Relaxed structures from a DFT study of Ti on Ga's site at the threading screw (c-type) dislocation in GaN (P63mc)

They can include metastable forms and reference structures, such as a clean host or a free molecule. Learned potentials proposed many of the starting structures, and made any amorphous part.

The defect in the dipole's cell (Ga335N336Ti, charge -1), relaxed in r2SCAN:
672
Lattice="17.5781 -19.2567 2.5678 20.6375 19.2567 -2.5087 0 0 10.3674" pbc="T T T"
N 15.379 13.301 -1.401
N 16.964 10.534 -1.339
N 23.311 10.564 -1.295
N 24.896 13.33 -1.289
N 20.138 10.551 -1.24
N 18.549 13.309 -1.196
N 21.723 13.323 -1.163
N 20.12 16.082 -0.961
N 23.295 16.093 -0.996
Ga 13.748 8.701 -0.916
Ga 26.515 8.732 -0.87
Ga 15.344 11.456 -0.805
Ga 15.341 5.95 -0.653
Ga 16.938 8.704 -0.68
Ga 23.326 8.728 -0.653
Ga 24.923 11.478 -0.725
Ga 24.914 5.988 -0.648
Ga 20.133 8.717 -0.59
Ga 18.535 11.459 -0.62
Ga 21.73 11.47 -0.594
Ga 16.935 14.208 -0.586
Ga 18.537 5.964 -0.499
Ga 21.728 5.978 -0.494
Ga 20.127 14.213 -0.468
Ga 23.321 14.222 -0.511
N 4.255 3.242 -0.258
Ga 16.95 3.213 -0.318
Ga 20.139 3.225 -0.262
Ga 23.319 3.242 -0.318
Ga 18.518 16.959 -0.263
Ga 21.705 16.966 -0.236
Ga 12.198 0.46 0.025
Ga 15.384 0.466 -0.001
Ga 18.568 0.47 0.016
Ga 21.739 0.484 0.031
Ga 24.884 0.52 0.015
N 32.807 3.198 -0.032
N 7.498 3.231 0.057
N 9.265 0.388 0.235
Ga 2.636 2.289 0.221
Ga 17.008 -2.286 0.33
Ga 5.83 2.286 0.349
Ga 34.462 2.255 0.34
Ga 23.386 -2.259 0.393
N 28.249 -3.163 0.483
Ga 13.826 -2.286 0.487
Ti 31.197 2.167 0.457
N 9.052 5.951 0.502
N 31.188 5.952 0.484
Ga 26.567 -2.221 0.621
N 10.618 8.705 0.695
Ga 24.983 -5.009 0.787
N 8.95 -3.148 0.779
N 10.738 3.215 0.809
Ga 32.843 5.016 0.821
N 29.648 8.732 0.751
N 7.431 -5.926 0.925
Ga 12.244 -5.028 0.913
Ga 10.635 -2.247 0.942
Ga 9.051 2.384 0.872
N 29.427 3.221 0.895
Ga 7.394 5.032 0.87
N 12.219 5.945 0.974
N 28.026 5.992 0.963
N 13.79 8.697 1.039
Ga 10.649 -7.777 1.147
Ga 26.569 -7.777 1.08
N 31.378 -3.161 1.128
Ga 8.985 7.781 1.149
N 26.47 8.744 1.085
N 15.389 11.441 1.149
Ga 28.153 -4.989 1.184
N 24.894 11.502 1.23
N 5.816 -3.165 1.315
N 15.368 5.92 1.304
N 24.884 5.963 1.307
N 16.96 8.687 1.274
N 23.305 8.725 1.301
N 18.552 11.461 1.333
Ga 29.739 -7.784 1.442
Ga 9.064 -4.988 1.367
N 13.797 3.137 1.443
N 26.431 3.179 1.39
Ga 10.581 5.024 1.392
Ga 29.657 5.033 1.391
N 20.133 8.706 1.363
N 21.723 11.481 1.359
N 16.979 14.218 1.367
N 23.309 14.254 1.444
Ga 7.478 -7.774 1.507
N 34.526 -3.177 1.497
Ga 29.74 -2.177 1.517
N 18.545 5.933 1.456
N 21.719 5.95 1.46
Ga 12.161 7.788 1.537
N 20.139 14.235 1.486
N 16.966 3.165 1.64
N 23.307 3.186 1.64
Ga 28.098 7.814 1.57
Ga 13.754 10.538 1.643
Ga 31.326 -5.027 1.67
N 7.165 -0.374 1.662
N 28.224 0.372 1.726
N 20.142 3.18 1.694
Ga 26.517 10.571 1.728
N 18.554 16.992 1.69
N 21.718 17.002 1.718
Ga 5.877 -5.033 1.787
N 1.03 -0.41 1.838
N 4.168 -0.391 1.8
N 32.892 -0.381 1.817
Ga 15.344 7.783 1.842
Ga 15.367 13.26 1.829
Ga 7.399 -2.255 1.89
N 36.076 -0.412 1.889
Ga 28.065 2.313 1.942
Ga 13.748 5.027 1.872
Ga 26.511 5.057 1.852
Ga 24.923 7.814 1.868
Ga 16.948 10.528 1.89
Ga 23.33 10.561 1.935
Ga 24.927 13.32 1.94
N 29.546 -0.243 2.024
N 12.251 0.289 1.98
N 15.412 0.394 1.955
N 18.586 0.417 1.972
N 21.77 0.425 1.989
N 24.972 0.417 1.981
Ga 18.541 7.791 2.004
Ga 21.733 7.806 2.014
Ga 20.138 10.546 1.99
Ga 18.543 13.285 2.032
Ga 32.907 -2.29 2.122
Ga 12.229 2.218 2.058
Ga 16.946 5.041 2.105
Ga 23.328 5.061 2.107
Ga 21.733 13.303 2.067
N 18.619 -16.021 2.236
Ga 4.25 -2.28 2.184
N 2.627 2.352 2.176
Ga 20.139 5.051 2.176
Ga 23.323 16.058 2.231
N 15.407 -16.03 2.276
N 17.016 -2.338 2.285
N 20.208 -2.327 2.271
Ga 8.807 0.342 2.308
Ga 15.378 2.287 2.325
Ga 24.917 2.319 2.32
N 5.809 2.379 2.298
N 34.464 2.35 2.295
Ga 20.129 16.043 2.267
N 13.837 -2.363 2.438
N 23.411 -2.322 2.353
Ga 18.558 2.299 2.409
Ga 21.741 2.31 2.415
N 17 -13.29 2.49
N 20.214 -13.283 2.503
N 18.613 -5.072 2.49
N 21.812 -5.062 2.539
N 13.779 -13.295 2.637
N 18.608 -10.549 2.602
N 17.009 -7.815 2.631
N 20.213 -7.806 2.618
N 15.418 -5.083 2.588
N 26.645 -2.338 2.601
Ga 34.487 0.449 2.645
Ga 2.603 0.462 2.579
Ga 5.719 0.473 2.581
Ga 37.658 0.455 2.644
Ga 31.399 0.605 2.622
N 31.211 2.481 2.569
N 23.427 -13.287 2.688
N 15.399 -10.556 2.68
N 21.816 -10.544 2.682
N 25.01 -5.048 2.742
Ga 17.005 -0.455 2.708
Ga 20.183 -0.445 2.715
Ga 23.374 -0.43 2.747
Ga 17.018 -16.974 2.779
N 13.81 -7.82 2.798
N 23.414 -7.799 2.756
Ga 13.846 -0.462 2.758
Ga 26.587 -0.421 2.772
N 8.966 2.268 2.828
N 7.423 5.06 2.824
N 32.844 5.11 2.771
N 12.191 -10.546 2.913
N 25.017 -10.549 2.916
N 12.233 -5.093 2.865
N 10.681 -2.423 2.901
Ga 18.605 -14.221 3.047
N 26.602 -7.796 3.036
Ga 18.617 -3.202 2.985
Ga 21.805 -3.188 3.023
Ga 4.205 3.213 2.968
Ga 15.407 -14.232 3.105
Ga 21.793 -14.219 3.14
N 10.608 -7.773 3.105
N 28.203 -5.058 3.142
Ga 15.444 -3.213 3.072
Ga 10.717 -0.537 3.11
Ga 32.876 3.219 3.149
N 9.031 7.767 3.107
Ga 17.012 -11.475 3.23
Ga 20.201 -11.465 3.235
Ga 17.028 -5.964 3.207
Ga 20.21 -5.951 3.186
Ga 25.005 -3.162 3.196
Ga 15.428 -8.727 3.341
Ga 18.613 -8.714 3.256
Ga 21.798 -8.705 3.323
Ga 23.394 -5.939 3.314
N 9.012 -4.993 3.328
Ga 7.379 3.179 3.268
N 29.615 5.092 3.338
Ga 13.82 -11.48 3.382
Ga 23.385 -11.466 3.4
N 29.784 -7.798 3.399
Ga 13.853 -5.98 3.387
Ga 12.303 -3.244 3.369
N 10.627 4.97 3.354
Ga 24.976 -8.708 3.538
N 7.432 -7.753 3.464
N 29.926 -2.462 3.461
N 12.203 7.752 3.496
N 28.055 7.815 3.526
Ga 12.235 -8.715 3.574
Ga 26.56 -5.945 3.605
N 31.414 -5.085 3.619
N 13.789 10.526 3.6
Ga 10.638 -11.484 3.688
Ga 10.655 -5.939 3.732
N 5.846 -4.98 3.745
Ga 28.196 -3.221 3.7
Ga 8.979 5.926 3.726
Ga 31.288 5.954 3.717
N 26.483 10.573 3.683
N 7.432 -2.172 3.849
N 13.794 4.985 3.83
N 26.455 5.047 3.809
N 15.375 7.762 3.798
N 24.89 7.807 3.823
N 16.966 10.531 3.844
N 15.381 13.293 3.782
Ga 9.061 -8.699 3.912
Ga 28.15 -8.71 3.867
N 27.922 2.241 3.878
Ga 29.619 3.231 3.861
Ga 10.572 8.701 3.923
N 20.14 10.548 3.944
N 23.312 10.563 3.889
N 24.896 13.331 3.895
Ga 29.748 -5.963 4.026
Ga 9.081 -3.169 3.984
N 12.242 2.175 4.003
Ga 10.565 3.137 4.002
N 18.551 7.778 3.957
N 21.722 7.794 3.967
Ga 29.7 8.719 3.977
N 18.554 13.301 3.986
N 21.725 13.321 4.021
N 32.995 -2.276 4.067
N 4.259 -2.233 4.14
Ga 29.739 -0.658 4.079
N 16.964 5.011 4.06
N 20.135 5.027 4.13
N 23.299 5.041 4.061
Ga 7.478 -5.932 4.152
Ga 12.153 5.932 4.201
Ga 28.097 5.989 4.202
N 20.124 16.078 4.222
N 23.297 16.092 4.188
N 15.381 2.246 4.278
N 24.862 2.286 4.272
Ga 13.748 8.699 4.267
Ga 26.515 8.735 4.315
Ga 31.387 -3.294 4.372
N 18.554 2.264 4.363
N 21.72 2.275 4.369
Ga 15.345 11.451 4.379
Ga 5.897 -3.177 4.54
N 2.653 0.502 4.531
N 5.854 0.535 4.513
Ga 15.342 5.949 4.531
Ga 24.919 5.987 4.534
Ga 16.939 8.702 4.504
Ga 23.327 8.727 4.531
Ga 24.923 11.479 4.46
N 31.347 0.425 4.557
N 34.514 0.487 4.596
N 37.685 0.493 4.597
Ga 26.497 3.257 4.63
Ga 20.134 8.715 4.594
Ga 18.537 11.454 4.564
Ga 21.73 11.469 4.59
Ga 16.941 14.194 4.598
N 17.017 -16.915 4.735
Ga 34.528 -3.234 4.721
N 13.777 -0.51 4.714
N 16.977 -0.492 4.663
N 20.158 -0.483 4.669
N 23.315 -0.478 4.7
N 26.406 -0.486 4.733
Ga 13.742 3.199 4.666
Ga 18.538 5.963 4.685
Ga 21.73 5.978 4.69
Ga 20.129 14.21 4.716
Ga 23.322 14.222 4.673
N 18.601 -3.227 4.94
Ga 7.509 -0.405 4.901
Ga 28.015 0.524 4.949
N 4.258 3.243 4.925
Ga 16.95 3.212 4.867
Ga 20.139 3.225 4.923
Ga 23.317 3.244 4.87
Ga 18.52 16.951 4.92
Ga 21.706 16.964 4.947
N 18.608 -14.172 5.002
N 15.395 -3.233 5.028
N 21.807 -3.221 4.98
Ga 32.913 -0.512 5.029
Ga 4.261 -0.45 5.034
N 15.407 -14.174 5.06
N 21.804 -14.165 5.094
N 20.214 -5.963 5.14
Ga 1.061 -0.461 5.067
Ga 36.092 -0.472 5.118
N 10.467 -0.407 5.09
N 32.871 3.247 5.087
N 17.008 -11.44 5.183
N 20.211 -11.436 5.188
N 18.612 -8.702 5.209
N 17.008 -5.967 5.161
N 25.018 -3.217 5.157
Ga 12.198 0.46 5.208
Ga 15.385 0.466 5.183
Ga 18.568 0.47 5.2
Ga 21.74 0.483 5.215
Ga 24.887 0.516 5.198
N 7.499 3.231 5.24
N 13.806 -11.437 5.337
N 15.407 -8.704 5.295
N 21.817 -8.702 5.277
N 13.798 -5.964 5.344
N 23.421 -5.962 5.271
N 12.169 -3.207 5.332
N 23.412 -11.448 5.354
N 9.266 0.388 5.419
Ga 2.64 2.289 5.404
Ga 15.423 -16.057 5.503
Ga 18.606 -16.049 5.463
N 12.2 -8.7 5.53
N 25.017 -8.716 5.494
Ga 17.009 -2.285 5.514
Ga 20.197 -2.278 5.499
Ga 5.832 2.286 5.532
Ga 34.474 2.272 5.521
N 10.605 -11.453 5.646
N 26.619 -5.958 5.564
Ga 23.386 -2.26 5.578
Ga 17.01 -13.303 5.718
Ga 20.194 -13.295 5.732
N 10.592 -5.935 5.691
Ga 18.612 -5.035 5.719
N 28.246 -3.178 5.66
Ga 13.826 -2.286 5.67
Ga 31.324 2.225 5.691
N 9.053 5.951 5.686
N 31.236 5.965 5.677
Ga 18.607 -10.545 5.832
N 28.197 -8.729 5.825
Ga 20.206 -7.786 5.848
Ga 15.427 -5.041 5.818
Ga 21.8 -5.026 5.768
Ga 26.566 -2.231 5.804
N 29.605 3.208 5.82
Ga 13.827 -13.302 5.865
Ga 23.377 -13.301 5.914
Ga 15.423 -10.549 5.91
Ga 21.794 -10.541 5.911
N 9.018 -8.696 5.868
Ga 17.019 -7.793 5.861
N 10.619 8.704 5.879
N 29.657 8.729 5.934
Ga 13.833 -7.794 6.027
Ga 23.392 -7.783 5.985
N 29.79 -5.959 5.983
Ga 24.982 -5.013 5.971
N 8.95 -3.147 5.963
N 10.74 3.215 5.993
Ga 32.875 5.003 6.013
Ga 24.979 -10.551 6.143
Ga 12.236 -10.547 6.139
N 7.431 -5.924 6.109
Ga 12.244 -5.026 6.096
Ga 10.636 -2.246 6.125
Ga 9.052 2.385 6.056
Ga 7.394 5.033 6.054
N 12.22 5.945 6.158
N 28.064 5.967 6.15
N 13.791 8.696 6.223
Ga 10.65 -7.773 6.331
Ga 26.568 -7.78 6.263
N 31.38 -3.18 6.306
Ga 8.985 7.781 6.333
N 26.483 8.734 6.27
N 15.391 11.437 6.333
Ga 28.15 -4.999 6.366
N 24.898 11.497 6.414
N 5.816 -3.164 6.499
Ga 29.716 4.99 6.519
N 15.369 5.919 6.488
N 24.902 5.954 6.489
N 16.962 8.685 6.458
N 20.136 8.704 6.548
N 23.311 8.721 6.485
N 18.554 11.458 6.517
N 21.725 11.479 6.543
Ga 29.738 -7.789 6.626
Ga 9.064 -4.987 6.551
N 13.799 3.136 6.627
N 26.524 3.171 6.58
Ga 10.582 5.024 6.576
N 18.549 5.932 6.64
N 21.727 5.947 6.644
N 16.981 14.213 6.552
N 23.31 14.252 6.627
Ga 7.477 -7.771 6.691
N 34.539 -3.199 6.676
Ga 29.728 -2.221 6.699
Ga 12.162 7.788 6.721
N 20.141 14.233 6.669
N 7.166 -0.373 6.846
N 16.97 3.165 6.824
N 23.336 3.184 6.825
Ga 28.114 7.799 6.752
Ga 13.755 10.537 6.827
Ga 31.327 -5.039 6.853
N 28.259 0.379 6.913
N 20.152 3.179 6.879
Ga 26.522 10.565 6.911
N 18.553 16.988 6.874
N 21.718 17.001 6.902
Ga 5.877 -5.032 6.971
N 1.032 -0.412 7.022
N 4.17 -0.391 6.984
N 32.92 -0.447 6.984
Ga 26.536 5.053 7.039
Ga 15.345 7.782 7.026
Ga 15.369 13.256 7.014
Ga 7.399 -2.255 7.074
N 36.084 -0.422 7.074
N 15.413 0.394 7.139
Ga 28.214 2.324 7.086
Ga 13.749 5.027 7.056
Ga 24.93 7.808 7.051
Ga 16.949 10.526 7.075
Ga 23.333 10.559 7.118
Ga 24.929 13.318 7.123
N 29.536 -0.312 7.218
N 12.252 0.289 7.164
N 18.588 0.418 7.156
N 21.776 0.426 7.172
N 24.98 0.417 7.16
Ga 12.23 2.218 7.242
Ga 18.543 7.79 7.187
Ga 21.737 7.803 7.198
Ga 20.14 10.544 7.175
Ga 18.545 13.283 7.217
Ga 32.92 -2.329 7.301
Ga 16.948 5.041 7.289
Ga 23.34 5.059 7.292
Ga 21.734 13.301 7.25
N 18.626 -16.02 7.418
Ga 4.251 -2.28 7.368
N 2.632 2.352 7.36
Ga 20.144 5.051 7.36
Ga 23.323 16.057 7.415
N 15.425 -16.023 7.457
N 17.017 -2.337 7.469
N 20.209 -2.325 7.455
N 23.414 -2.319 7.537
Ga 8.808 0.342 7.492
Ga 15.38 2.287 7.508
Ga 24.962 2.319 7.496
N 34.499 2.335 7.478
N 5.811 2.38 7.482
Ga 20.129 16.041 7.45
N 13.838 -2.363 7.622
Ga 18.564 2.3 7.592
Ga 21.757 2.31 7.598
N 31.426 2.289 7.563
N 17.008 -13.286 7.673
N 20.217 -13.282 7.686
N 18.614 -5.071 7.673
N 21.813 -5.06 7.723
N 13.796 -13.287 7.823
N 18.611 -10.547 7.786
N 17.011 -7.813 7.815
N 20.214 -7.805 7.801
N 15.419 -5.081 7.772
N 26.652 -2.333 7.784
Ga 34.484 0.436 7.815
Ga 2.604 0.462 7.762
Ga 5.72 0.474 7.764
Ga 31.389 0.479 7.759
Ga 37.659 0.452 7.826
N 23.428 -13.287 7.871
N 15.404 -10.552 7.864
N 21.818 -10.543 7.865
N 23.415 -7.797 7.94
N 25.012 -5.046 7.927
Ga 13.846 -0.461 7.942
Ga 17.007 -0.454 7.892
Ga 20.187 -0.444 7.898
Ga 23.381 -0.426 7.931
Ga 26.596 -0.413 7.949
Ga 17.027 -16.973 7.963
N 13.812 -7.817 7.981
N 12.233 -5.092 8.049
N 8.967 2.269 8.012
N 7.424 5.061 8.008
N 32.839 5.057 7.977
N 12.199 -10.539 8.096
N 25.017 -10.549 8.099
N 10.681 -2.423 8.085
Ga 18.609 -14.221 8.231
N 26.602 -7.798 8.22
Ga 18.618 -3.201 8.169
Ga 21.808 -3.186 8.207
Ga 4.208 3.213 8.152
Ga 15.419 -14.229 8.289
Ga 21.795 -14.219 8.324
N 10.61 -7.773 8.289
N 28.199 -5.066 8.325
Ga 15.445 -3.213 8.256
Ga 10.718 -0.537 8.293
Ga 32.873 3.156 8.337
N 9.032 7.768 8.291
Ga 17.016 -11.473 8.414
Ga 20.203 -11.465 8.419
Ga 18.614 -8.713 8.439
Ga 17.029 -5.963 8.391
Ga 20.211 -5.95 8.369
Ga 25.009 -3.158 8.379
Ga 15.43 -8.724 8.526
Ga 21.799 -8.704 8.507
Ga 23.394 -5.937 8.498
N 9.012 -4.993 8.512
Ga 7.38 3.18 8.453
N 10.627 4.971 8.537
N 29.587 5.03 8.487
Ga 13.826 -11.477 8.566
Ga 23.385 -11.466 8.584
N 7.434 -7.755 8.648
N 29.785 -7.801 8.583
Ga 13.853 -5.979 8.571
Ga 12.303 -3.244 8.552
N 29.925 -2.502 8.642
Ga 24.975 -8.709 8.722
N 12.203 7.753 8.679
N 28.056 7.806 8.708
Ga 12.238 -8.713 8.758
Ga 26.558 -5.949 8.79
N 31.417 -5.094 8.803
N 13.789 10.529 8.784
Ga 10.65 -11.479 8.878
Ga 10.656 -5.939 8.915
N 5.846 -4.981 8.929
Ga 28.19 -3.233 8.89
Ga 8.979 5.927 8.91
Ga 31.259 5.912 8.888
N 26.484 10.57 8.866
N 7.432 -2.173 9.032
N 27.952 2.269 9.04
N 13.794 4.985 9.014
N 26.445 5.045 8.993
N 15.374 7.763 8.981
N 24.889 7.806 9.005
Ga 9.063 -8.701 9.095
Ga 28.149 -8.711 9.051
N 18.55 7.779 9.14
Ga 10.572 8.703 9.106
Ga 29.748 -5.966 9.209
Ga 9.081 -3.169 9.168
N 12.242 2.176 9.186
Ga 10.565 3.138 9.185
N 16.963 5.011 9.243
N 23.296 5.04 9.244
N 21.721 7.795 9.15
Ga 29.699 8.711 9.161
Ga 7.479 -5.934 9.336
N 32.996 -2.292 9.253
N 4.258 -2.233 9.323
Ga 29.713 -0.701 9.253
Ga 29.626 3.256 9.294
N 20.134 5.027 9.313
N 24.86 2.281 9.444
Ga 12.153 5.933 9.385
Ga 28.091 5.978 9.374
N 15.38 2.246 9.462
N 18.554 2.264 9.546
Ga 31.389 -3.304 9.561
N 21.719 2.275 9.551
Ga 5.897 -3.178 9.724
N 31.31 0.363 9.726
N 2.65 0.502 9.715
N 5.853 0.535 9.697
N 16.977 -0.492 9.846
N 34.498 0.475 9.774
N 37.679 0.491 9.781
Ga 13.741 3.199 9.849
Ga 26.496 3.254 9.8
N 17.031 -16.919 9.919
Ga 34.529 -3.238 9.908
N 13.777 -0.51 9.898
N 20.157 -0.483 9.852
N 23.314 -0.477 9.884
N 26.402 -0.476 9.909
N 18.601 -3.227 10.124
Ga 7.508 -0.406 10.085
Ga 28.015 0.531 10.122
N 15.409 -14.18 10.245
N 18.609 -14.172 10.186
N 15.394 -3.234 10.212
N 21.807 -3.221 10.163
Ga 32.898 -0.52 10.209
Ga 4.259 -0.45 10.217
N 21.805 -14.165 10.278
N 17.007 -5.969 10.345
N 20.214 -5.963 10.324
N 25.02 -3.212 10.34
Ga 1.057 -0.46 10.251
Ga 36.085 -0.475 10.297
N 10.466 -0.407 10.273
N 17.007 -11.441 10.368
N 20.211 -11.436 10.372
N 18.612 -8.703 10.393
N 13.801 -11.451 10.521
N 23.413 -11.447 10.538
N 15.404 -8.709 10.48
N 21.817 -8.702 10.461
N 13.797 -5.967 10.528
N 23.423 -5.96 10.455
N 12.169 -3.209 10.516
Ga 18.612 -16.05 10.647
Ga 15.435 -16.065 10.684
N 12.197 -8.709 10.715
N 25.018 -8.714 10.679
N 26.622 -5.953 10.75
Ga 20.197 -2.278 10.682
N 10.601 -11.477 10.835
Ga 17.009 -13.305 10.902
Ga 20.195 -13.295 10.915
N 10.592 -5.938 10.875
Ga 18.612 -5.036 10.903
Ga 13.818 -13.319 11.047
Ga 18.606 -10.546 11.016
N 28.198 -8.726 11.009
Ga 17.017 -7.795 11.045
Ga 20.205 -7.787 11.031
Ga 15.426 -5.043 11.002
Ga 21.8 -5.026 10.951
Ga 23.378 -13.3 11.098
Ga 15.418 -10.556 11.093
Ga 21.794 -10.541 11.094
N 9.019 -8.702 11.052
Ga 13.83 -7.799 11.211
Ga 23.392 -7.781 11.169
N 29.791 -5.951 11.167
Ga 12.231 -10.561 11.323
Ga 24.979 -10.55 11.327
